Relaxed structures: Pm-3m BaZrO3(100) on P63mc CdS(10-10)

5 cells of BaZrO3(100) on 3 of CdS(10-10), with [010] along [1-210]; the film is strained by −1.1% and −3.3% in the plane and +1.3% along its normal. The learned potential PET-MAD placed the film on the substrate, for up to three pairs of terminations. DFT then relaxed up to 6 Å on each side of the interface, with the rest of the substrate held and the rest of the film rigid, and the same atoms of each slab alone.

The interface (25 Ba, 36 Cd, 75 O, 36 S and 25 Zr atoms), relaxed in r2SCAN+rVV10:
197
Lattice="4.1492 0 0 0 20.2823 0 0 0 56" pbc="T T F"
S 2.075 4.019 7.606
S 2.075 10.78 7.606
S 2.075 17.541 7.606
Cd 2.078 6.305 8.358
Cd 2.078 13.066 8.358
Cd 2.078 19.826 8.358
Cd 0 3.365 8.846
Cd 0 10.125 8.846
Cd 0 16.886 8.846
S 0.002 0.775 8.994
S 0.002 7.536 8.994
S 0.002 14.296 8.994
S 0 4.176 11.311
S 0 10.937 11.311
S 0 17.698 11.311
Cd 0 6.713 11.414
Cd 0 13.474 11.414
Cd 0 20.235 11.414
S 2.075 0.842 12.538
Cd 2.075 3.383 12.538
S 2.075 7.603 12.538
Cd 2.075 10.144 12.538
S 2.075 14.364 12.538
Cd 2.075 16.905 12.538
Cd 2.075 0.003 14.933
S 2.075 4.223 14.933
Cd 2.075 6.763 14.933
S 2.075 10.984 14.933
Cd 2.075 13.524 14.933
S 2.075 17.744 14.933
S 0 0.842 16.131
Cd 0 3.383 16.131
S 0 7.603 16.131
Cd 0 10.144 16.131
S 0 14.364 16.131
Cd 0 16.905 16.131
Cd 0 0.003 18.527
S 0 4.223 18.527
Cd 0 6.763 18.527
S 0 10.984 18.527
Cd 0 13.524 18.527
S 0 17.744 18.527
S 2.075 0.842 19.724
Cd 2.075 3.383 19.724
S 2.075 7.603 19.724
Cd 2.075 10.144 19.724
S 2.075 14.364 19.724
Cd 2.075 16.905 19.724
Cd 2.075 0.003 22.12
S 2.075 4.223 22.12
Cd 2.075 6.763 22.12
S 2.075 10.984 22.12
Cd 2.075 13.524 22.12
S 2.075 17.744 22.12
S 0 1.019 23.082
S 0 14.319 23.23
Cd 0 16.815 23.243
S 0 7.628 23.294
Cd 0 3.537 23.428
Cd 0 10.223 23.43
Cd 4.146 20.23 25.275
Cd 4.146 6.653 25.629
S 4.146 17.753 25.582
Cd 0.002 13.844 25.711
S 4.144 11.185 25.882
S 4.144 4.02 25.988
S 2.072 0.318 26.656
S 2.071 7.578 26.723
S 2.077 14.842 26.667
Cd 2.069 10.078 26.911
Cd 2.071 17.44 26.925
Cd 2.068 2.765 26.959
O 2.067 17.865 29.088
O 2.066 2.294 29.179
O 2.066 10.145 29.151
Ba 4.143 20.086 29.199
Ba 4.142 7.851 29.31
Ba 4.14 12.07 29.294
Ba 4.144 15.826 29.299
Ba 4.141 4.059 29.422
O 2.066 5.77 29.404
O 2.063 13.786 29.45
O 2.067 20.117 31
O 4.141 9.968 31.236
O 4.142 18.115 31.237
O 4.141 1.817 31.268
Zr 2.067 1.885 31.28
O 2.067 7.96 31.28
Zr 2.066 9.984 31.308
O 2.067 16.051 31.348
Zr 2.067 18.062 31.261
Zr 2.067 5.925 31.411
Zr 2.066 13.99 31.425
O 4.141 5.939 31.457
O 4.141 14.043 31.462
O 2.067 3.879 31.607
O 2.067 11.967 31.614
O 2.067 1.733 33.444
O 2.067 18.143 33.41
Ba 4.141 3.884 33.512
O 2.066 5.968 33.543
Ba 4.141 7.95 33.521
O 2.066 9.892 33.471
Ba 4.141 11.977 33.52
Ba 4.141 16.042 33.494
Ba 4.141 20.111 33.469
O 2.066 14.077 33.556
Zr 2.066 1.85 35.611
O 4.141 1.85 35.611
O 2.066 3.878 35.611
Zr 2.066 5.907 35.611
O 4.141 5.907 35.611
O 2.066 7.935 35.611
Zr 2.066 9.963 35.611
O 4.141 9.963 35.611
O 2.066 11.991 35.611
Zr 2.066 14.02 35.611
O 4.141 14.02 35.611
O 2.066 16.048 35.611
Zr 2.066 18.076 35.611
O 4.141 18.076 35.611
O 2.066 20.104 35.611
O 2.066 1.85 37.736
Ba 4.141 3.878 37.736
O 2.066 5.907 37.736
Ba 4.141 7.935 37.736
O 2.066 9.963 37.736
Ba 4.141 11.991 37.736
O 2.066 14.02 37.736
Ba 4.141 16.048 37.736
O 2.066 18.076 37.736
Ba 4.141 20.104 37.736
Zr 2.066 1.85 39.862
O 4.141 1.85 39.862
O 2.066 3.878 39.862
Zr 2.066 5.907 39.862
O 4.141 5.907 39.862
O 2.066 7.935 39.862
Zr 2.066 9.963 39.862
O 4.141 9.963 39.862
O 2.066 11.991 39.862
Zr 2.066 14.02 39.862
O 4.141 14.02 39.862
O 2.066 16.048 39.862
Zr 2.066 18.076 39.862
O 4.141 18.076 39.862
O 2.066 20.104 39.862
O 2.066 1.85 41.987
Ba 4.141 3.878 41.987
O 2.066 5.907 41.987
Ba 4.141 7.935 41.987
O 2.066 9.963 41.987
Ba 4.141 11.991 41.987
O 2.066 14.02 41.987
Ba 4.141 16.048 41.987
O 2.066 18.076 41.987
Ba 4.141 20.104 41.987
Zr 2.065 1.85 44.09
O 4.143 1.847 44.08
O 2.072 3.878 44.117
Zr 2.065 5.906 44.09
O 4.143 5.904 44.08
O 2.072 7.934 44.117
Zr 2.065 9.963 44.09
O 4.143 9.96 44.08
O 2.072 11.99 44.117
Zr 2.065 14.019 44.09
O 4.143 14.017 44.08
O 2.072 16.047 44.117
Zr 2.065 18.076 44.09
O 4.143 18.073 44.08
O 2.072 20.103 44.117
O 2.068 1.849 46.23
O 2.068 5.905 46.23
O 2.068 9.962 46.23
O 2.068 14.018 46.23
O 2.068 18.075 46.23
Ba 4.139 3.878 46.284
Ba 4.139 7.935 46.284
Ba 4.139 11.991 46.284
Ba 4.139 16.048 46.284
Ba 4.139 20.104 46.284
Zr 2.064 1.849 48.245
O 4.144 1.848 48.179
Zr 2.064 5.905 48.245
O 4.144 5.904 48.179
Zr 2.064 9.962 48.245
O 4.144 9.961 48.179
Zr 2.064 14.018 48.245
O 4.144 14.017 48.179
Zr 2.064 18.075 48.245
O 4.144 18.074 48.179
O 2.073 3.876 48.419
O 2.073 7.933 48.419
O 2.073 11.989 48.419
O 2.073 16.046 48.419
O 2.073 20.102 48.419

The strained slab of Pm-3m BaZrO3(100) alone (25 Ba, 75 O and 25 Zr atoms), relaxed in r2SCAN+rVV10:
125
Lattice="4.1492 0 0 0 20.2823 0 0 0 33.6" pbc="T T F"
O 2.063 1.837 7.218
O 2.063 5.894 7.218
O 2.063 9.95 7.218
O 2.063 14.007 7.218
O 2.063 18.063 7.218
Ba 4.139 3.867 7.33
Ba 4.139 7.923 7.33
Ba 4.139 11.98 7.33
Ba 4.139 16.036 7.33
Ba 4.139 20.093 7.33
Zr 2.064 1.838 9.288
O 4.138 1.836 9.304
O 2.064 3.866 9.327
Zr 2.064 5.894 9.288
O 4.138 5.892 9.304
O 2.064 7.922 9.327
O 4.138 9.949 9.304
Zr 2.064 9.951 9.288
O 2.064 11.979 9.327
Zr 2.064 14.007 9.288
O 4.138 14.005 9.304
O 2.064 16.035 9.327
Zr 2.064 18.064 9.288
O 4.138 18.062 9.304
O 2.064 20.091 9.327
O 2.064 1.838 11.453
Ba 4.138 3.867 11.475
O 2.064 5.894 11.453
Ba 4.138 7.923 11.475
O 2.064 9.951 11.453
Ba 4.138 11.98 11.475
O 2.064 14.007 11.453
Ba 4.138 16.036 11.475
O 2.064 18.064 11.453
Ba 4.138 20.093 11.475
Zr 2.064 1.839 13.571
O 4.138 1.839 13.571
O 2.064 3.867 13.571
Zr 2.064 5.895 13.571
O 4.138 5.895 13.571
O 2.064 7.923 13.571
Zr 2.064 9.951 13.571
O 4.138 9.951 13.571
O 2.064 11.98 13.571
Zr 2.064 14.008 13.571
O 4.138 14.008 13.571
O 2.064 16.036 13.571
Zr 2.064 18.064 13.571
O 4.138 18.064 13.571
O 2.064 20.093 13.571
O 2.064 1.839 15.696
Ba 4.138 3.867 15.696
O 2.064 5.895 15.696
Ba 4.138 7.923 15.696
O 2.064 9.951 15.696
Ba 4.138 11.98 15.696
O 2.064 14.008 15.696
Ba 4.138 16.036 15.696
O 2.064 18.064 15.696
Ba 4.138 20.093 15.696
Zr 2.064 1.839 17.822
O 4.138 1.839 17.822
O 2.064 3.867 17.822
Zr 2.064 5.895 17.822
O 4.138 5.895 17.822
O 2.064 7.923 17.822
Zr 2.064 9.951 17.822
O 4.138 9.951 17.822
O 2.064 11.98 17.822
Zr 2.064 14.008 17.822
O 4.138 14.008 17.822
O 2.064 16.036 17.822
Zr 2.064 18.064 17.822
O 4.138 18.064 17.822
O 2.064 20.093 17.822
O 2.064 1.839 19.947
Ba 4.138 3.867 19.947
O 2.064 5.895 19.947
Ba 4.138 7.923 19.947
O 2.064 9.951 19.947
Ba 4.138 11.98 19.947
O 2.064 14.008 19.947
Ba 4.138 16.036 19.947
O 2.064 18.064 19.947
Ba 4.138 20.093 19.947
O 4.14 1.836 22.04
O 4.14 5.892 22.04
O 4.14 9.949 22.04
O 4.14 14.005 22.04
O 4.14 18.061 22.04
Zr 2.062 1.838 22.05
O 2.07 3.866 22.077
Zr 2.062 5.895 22.05
O 2.07 7.922 22.077
Zr 2.062 9.951 22.05
O 2.07 11.979 22.077
Zr 2.062 14.008 22.05
O 2.07 16.035 22.077
Zr 2.062 18.064 22.05
O 2.07 20.092 22.077
O 2.066 1.837 24.19
Ba 4.137 3.867 24.244
O 2.066 5.894 24.19
Ba 4.137 7.923 24.244
O 2.066 9.95 24.19
Ba 4.137 11.98 24.244
O 2.066 14.006 24.19
Ba 4.137 16.036 24.244
O 2.066 18.063 24.19
Ba 4.137 20.093 24.244
O 4.142 1.836 26.139
O 4.142 5.893 26.139
O 4.142 9.949 26.139
O 4.142 14.006 26.139
O 4.142 18.062 26.139
Zr 2.062 1.837 26.205
Zr 2.062 5.894 26.205
Zr 2.062 9.95 26.205
Zr 2.062 14.007 26.205
Zr 2.062 18.063 26.205
O 2.07 3.865 26.379
O 2.07 7.921 26.379
O 2.07 11.978 26.379
O 2.07 16.034 26.379
O 2.07 20.091 26.379

The strained slab of Pm-3m BaZrO3(100) alone (25 Ba, 75 O and 25 Zr atoms), relaxed in r2SCAN+rVV10:
125
Lattice="4.1492 0 0 0 20.2823 0 0 0 33.6" pbc="T T F"
O 1.434 1.61 7.226
O 1.435 5.666 7.22
O 1.435 9.721 7.218
O 1.434 13.777 7.224
O 1.434 17.834 7.223
Zr 1.428 3.639 7.399
Zr 1.428 7.694 7.398
Zr 1.427 11.749 7.398
Zr 1.429 15.806 7.398
Zr 1.427 19.863 7.397
O 3.506 3.638 7.465
O 3.507 7.694 7.466
O 3.506 11.748 7.464
O 3.507 15.806 7.463
O 3.506 19.863 7.461
Ba 3.505 1.61 9.358
O 1.432 3.64 9.414
Ba 3.502 5.668 9.361
O 1.43 7.694 9.414
Ba 3.502 9.723 9.361
O 1.431 11.747 9.413
Ba 3.504 13.779 9.36
O 1.431 15.808 9.414
Ba 3.503 17.837 9.359
O 1.431 19.861 9.412
O 1.433 1.609 11.525
O 1.432 5.666 11.527
O 1.433 9.723 11.527
O 1.433 13.779 11.524
O 1.434 17.835 11.526
Zr 1.429 3.638 11.553
O 3.505 3.635 11.564
Zr 1.427 7.695 11.553
O 3.504 7.693 11.563
O 3.505 11.749 11.564
Zr 1.429 11.751 11.553
Zr 1.428 15.808 11.553
O 3.505 15.805 11.563
Zr 1.428 19.864 11.553
O 3.505 19.861 11.563
Ba 3.504 1.61 13.656
O 1.429 3.639 13.656
Ba 3.504 5.667 13.656
O 1.429 7.695 13.656
Ba 3.504 9.723 13.656
O 1.429 11.752 13.656
Ba 3.504 13.78 13.656
O 1.429 15.808 13.656
Ba 3.504 17.836 13.656
O 1.429 19.864 13.656
O 1.429 1.61 15.781
Zr 1.429 3.639 15.781
O 3.504 3.639 15.781
O 1.429 5.667 15.781
Zr 1.429 7.695 15.781
O 3.504 7.695 15.781
O 1.429 9.723 15.781
Zr 1.429 11.752 15.781
O 3.504 11.752 15.781
O 1.429 13.78 15.781
Zr 1.429 15.808 15.781
O 3.504 15.808 15.781
O 1.429 17.836 15.781
Zr 1.429 19.864 15.781
O 3.504 19.864 15.781
Ba 3.504 1.61 17.907
O 1.429 3.639 17.907
Ba 3.504 5.667 17.907
O 1.429 7.695 17.907
Ba 3.504 9.723 17.907
O 1.429 11.752 17.907
Ba 3.504 13.78 17.907
O 1.429 15.808 17.907
Ba 3.504 17.836 17.907
O 1.429 19.864 17.907
O 1.429 1.61 20.032
Zr 1.429 3.639 20.032
O 3.504 3.639 20.032
O 1.429 5.667 20.032
Zr 1.429 7.695 20.032
O 3.504 7.695 20.032
O 1.429 9.723 20.032
Zr 1.429 11.752 20.032
O 3.504 11.752 20.032
O 1.429 13.78 20.032
Zr 1.429 15.808 20.032
O 3.504 15.808 20.032
O 1.429 17.836 20.032
Zr 1.429 19.864 20.032
O 3.504 19.864 20.032
Ba 3.504 1.61 22.126
O 1.429 3.639 22.145
Ba 3.504 5.666 22.126
O 1.429 7.695 22.145
Ba 3.504 9.723 22.126
O 1.429 11.752 22.145
Ba 3.504 13.779 22.126
O 1.429 15.808 22.145
Ba 3.504 17.836 22.126
O 1.429 19.864 22.145
O 1.413 1.608 24.281
Zr 1.428 3.637 24.314
O 3.499 3.633 24.303
O 1.413 5.665 24.281
Zr 1.428 7.693 24.314
O 3.499 7.689 24.303
O 1.413 9.721 24.281
Zr 1.428 11.75 24.314
O 3.499 11.746 24.303
O 1.413 13.778 24.281
Zr 1.428 15.806 24.314
O 3.499 15.802 24.303
O 1.413 17.834 24.281
Zr 1.428 19.863 24.314
O 3.499 19.859 24.303
Ba 3.508 1.611 26.271
Ba 3.508 5.667 26.271
Ba 3.508 9.724 26.271
Ba 3.508 13.78 26.271
Ba 3.508 17.837 26.271
O 1.422 3.634 26.382
O 1.422 7.691 26.382
O 1.422 11.747 26.382
O 1.422 15.804 26.382
O 1.422 19.86 26.382
